Relaxed point defects in GaGeO3 (P-31m)

Each is one defect in a periodic cell, named by the atoms that it adds and removes. Nearby atoms may have rearranged, and its site needn't be the most stable one. Unless it was free, the lattice is the bulk crystal's, which may come from another functional.

O in place of one Ge atom (Ga16Ge15O49, charge -1, atomic moments summing to 0.9 μB), loosely relaxed in r2SCAN:
80
Lattice="-4.956 -8.5841 0 -9.912 0 0 0 0 -11.69" pbc="T T T"
Ga -12.292 -7.221 -11.571
Ga -9.895 -2.86 -11.618
Ga -7.338 -1.472 -11.588
Ga -7.481 -7.252 -11.508
Ga -4.921 -5.823 -11.549
Ga -2.516 -1.469 -11.547
O -10.602 -6.979 -10.635
O -8.238 -5.753 -10.592
O -5.703 -4.368 -10.583
O -10.657 -4.339 -10.603
O -3.31 -2.967 -10.633
O -8.24 -2.883 -10.587
O -5.643 -1.719 -10.632
O -3.462 -0.069 -10.575
O -13.183 -5.815 -10.537
O -10.904 -1.743 -10.39
O -7.407 -0.062 -10.335
O -5.894 -7.058 -10.107
Ge -12.328 -4.354 -9.973
Ge -7.381 -4.32 -9.975
Ge -5.304 -0.058 -10.032
O -5.146 -8.223 -9.636
Ge -5.046 -8.456 -7.756
Ge -9.987 -8.543 -7.647
Ge -2.52 -4.261 -7.59
Ge -7.471 -4.248 -7.592
O -6.694 -8.519 -7.053
O -9.158 -1.339 -7.109
O -9.136 -7.09 -6.979
O -4.174 -7.065 -7.028
O -9.163 -4.238 -6.98
O -4.207 -4.242 -6.966
O -6.647 -2.778 -6.965
O -1.69 -2.788 -6.978
O -4.173 -1.406 -6.97
O -11.646 -8.529 -6.925
O -11.594 -5.714 -6.943
O -6.635 -5.704 -6.949
Ga -12.444 -7.116 -5.869
Ga -7.484 -7.117 -5.905
Ga -9.958 -5.684 -5.867
Ga -5 -5.683 -5.877
Ga -9.959 -2.79 -5.929
Ga -5.001 -2.804 -5.867
Ga -7.501 -1.369 -5.905
Ga -2.523 -1.377 -5.917
O -13.261 -8.546 -4.78
O -8.254 -8.542 -4.811
O -10.796 -7.084 -4.751
O -5.842 -7.097 -4.769
O -8.319 -5.706 -4.792
O -3.368 -5.708 -4.782
O -10.746 -4.23 -4.801
O -5.797 -4.245 -4.785
O -8.327 -2.787 -4.801
O -3.354 -2.787 -4.78
O -5.854 -1.413 -4.778
O -0.878 -1.397 -4.809
Ge -9.939 -8.551 -4.147
Ge -5.013 -8.547 -4.094
Ge -7.478 -4.254 -4.137
Ge -2.51 -4.245 -4.14
Ge -7.372 -4.398 -1.7
Ge -12.348 -4.316 -1.719
Ge -4.873 -0.045 -1.736
Ge -9.902 -0.039 -1.597
O -8.97 -7.158 -1.152
O -4.025 -1.532 -1.18
O -11.529 -5.794 -1.13
O -4.132 -4.424 -1.116
O -9.072 -4.301 -1.12
O -11.512 -2.857 -1.097
O -6.561 -2.914 -1.123
O -6.543 -0.053 -1.116
O -6.545 -5.861 -1.013
O -9.026 -1.447 -0.936
O -14.005 -7.247 -0.848
O -1.61 -0.034 -0.846
Ga -9.847 -5.725 -0.103
Ga -4.891 -2.971 -0.113

O in place of one Ge atom (Ga16Ge15O49, charge -3, atomic moments summing to 0.9 μB), loosely relaxed in r2SCAN:
80
Lattice="-4.956 -8.5841 0 -9.912 0 0 0 0 -11.69" pbc="T T T"
Ga -12.36 -7.169 -11.564
Ga -5.001 -5.703 -11.556
Ga -7.516 -7.103 -11.493
Ga -7.366 -1.47 -11.485
Ga -2.474 -1.362 -11.466
Ga -9.874 -2.804 -11.446
O -10.653 -6.908 -10.719
O -8.491 -5.639 -10.725
O -10.742 -4.329 -10.675
O -5.633 -4.092 -10.719
O -3.356 -2.873 -10.675
O -5.609 -1.579 -10.722
O -8.44 -8.536 -10.578
O -3.313 -5.722 -10.573
O -8.147 -2.982 -10.563
O -12.352 -8.582 -10.296
O -6.228 -6.407 -10.289
O -1.037 -1.753 -10.303
Ge -10.283 -8.532 -10.07
Ge -7.22 -4.586 -10.066
Ge -2.467 -4.249 -10.018
O -9.898 -0.096 -9.411
Ge -7.428 -4.352 -7.66
Ge -9.939 -0.057 -7.695
Ge -5.015 -0.023 -7.663
Ge -2.491 -4.312 -7.614
O -9.095 -7.173 -6.973
O -11.577 -5.782 -6.973
O -9.113 -4.326 -6.982
O -4.176 -4.333 -6.972
O -6.624 -2.879 -6.968
O -4.148 -1.471 -6.989
O -4.154 -7.195 -6.942
O -6.609 -5.787 -6.908
O -1.653 -2.865 -6.938
O -9.105 -1.474 -6.913
O -6.664 -0.034 -6.904
O -1.679 -0.038 -6.932
Ga -12.43 -7.194 -5.859
Ga -7.444 -7.199 -5.868
Ga -9.923 -5.758 -5.899
Ga -4.973 -5.778 -5.86
Ga -9.92 -2.882 -5.872
Ga -4.983 -2.888 -5.899
Ga -7.469 -1.462 -5.859
Ga -2.493 -1.447 -5.88
O -10.778 -7.145 -4.782
O -8.299 -5.788 -4.776
O -3.329 -5.763 -4.771
O -10.716 -4.325 -4.801
O -5.757 -4.323 -4.78
O -8.292 -2.874 -4.775
O -3.345 -2.855 -4.805
O -5.818 -1.497 -4.774
O -3.299 -0.033 -4.784
O -5.813 -7.169 -4.703
O -0.865 -1.492 -4.704
O -8.258 -0.032 -4.696
Ge -7.443 -4.334 -4.13
Ge -2.482 -4.293 -4.132
Ge -4.986 -0.027 -4.134
Ge -0.025 -0.041 -4.028
Ge -9.893 -8.556 -1.73
Ge -7.435 -4.256 -1.726
Ge -2.432 -4.191 -1.727
Ge -0.009 -0.003 -1.52
O -9.015 -7.078 -1.241
O -11.594 -5.736 -1.219
O -4.142 -4.317 -1.218
O -9.153 -4.155 -1.221
O -6.599 -2.754 -1.235
O -3.999 -1.416 -1.226
O -11.566 -8.56 -1.13
O -6.602 -5.708 -1.125
O -1.6 -2.749 -1.095
O -6.594 -8.512 -0.814
O -4.143 -7.159 -0.84
O -9.048 -1.373 -0.799
Ga -9.934 -5.637 -0.247
Ga -4.892 -2.833 -0.246
